Relaxed point defects in CuPt2SbIn2Zr3 (Amm2)

Each is one defect in a periodic cell, named by the atoms that it adds and removes. Nearby atoms may have rearranged, and its site needn't be the most stable one. Unless it was free, the lattice is the bulk crystal's, which may come from another functional.

One Cu vacancy (Cu5In12Pt12Sb6Zr18), relaxed in r2SCAN:
53
Lattice="-7.7131 -6.1742 3.6759 -7.7131 6.1742 3.6759 7.7131 0 -14.7035" pbc="T T T"
Sb 3.816 0 -12.741
Zr 1.852 0 -10.285
Zr -1.916 0 -10.074
Zr -1.876 -3.788 -9.427
Zr -1.876 3.788 -9.427
In -3.937 -1.538 -8.35
In -3.937 1.538 -8.35
In 0.03 -1.571 -8.315
In 0.03 1.571 -8.315
Pt -3.822 -4.087 -7.362
Pt -3.822 4.087 -7.362
Cu -1.953 0 -7.282
Cu 1.924 0 -7.295
Zr -5.837 -2.573 -6.091
Zr -5.837 2.573 -6.091
Zr -1.955 -2.535 -5.96
Zr -1.955 2.535 -5.96
Sb -7.662 0 -5.383
Sb -3.914 0 -5.43
Sb -0.032 0 -5.4
In -3.917 -4.635 -4.703
In -3.917 4.635 -4.703
Pt -7.294 -2.126 -3.663
Pt -4.202 -2.126 -3.67
Pt -7.294 2.126 -3.663
Pt -4.202 2.126 -3.67
Zr -9.57 0 -2.926
Zr -2.02 0 -2.946
Zr -5.75 0 -2.747
Zr -5.73 -3.79 -2.06
Zr -5.73 3.79 -2.06
In -7.719 -1.573 -1.001
In -7.719 1.573 -1.001
In -3.823 -1.562 -0.94
In -3.823 1.562 -0.94
Pt -7.716 -4.097 -0.023
Cu -9.662 0 0.018
Cu -1.903 0 0.048
Pt -7.716 4.097 -0.023
Cu -5.797 0 0.076
Zr -9.696 -2.604 1.248
Zr -9.696 2.604 1.248
Zr -5.804 -2.581 1.437
Zr -5.804 2.581 1.437
Sb -7.73 0 1.948
Sb -11.538 0 1.993
In -7.691 -4.667 2.659
In -7.691 4.667 2.659
Pt -11.139 -2.12 3.673
Pt -8.082 -2.125 3.657
Pt -11.139 2.12 3.673
Pt -8.082 2.125 3.657
Zr -13.467 0 4.428
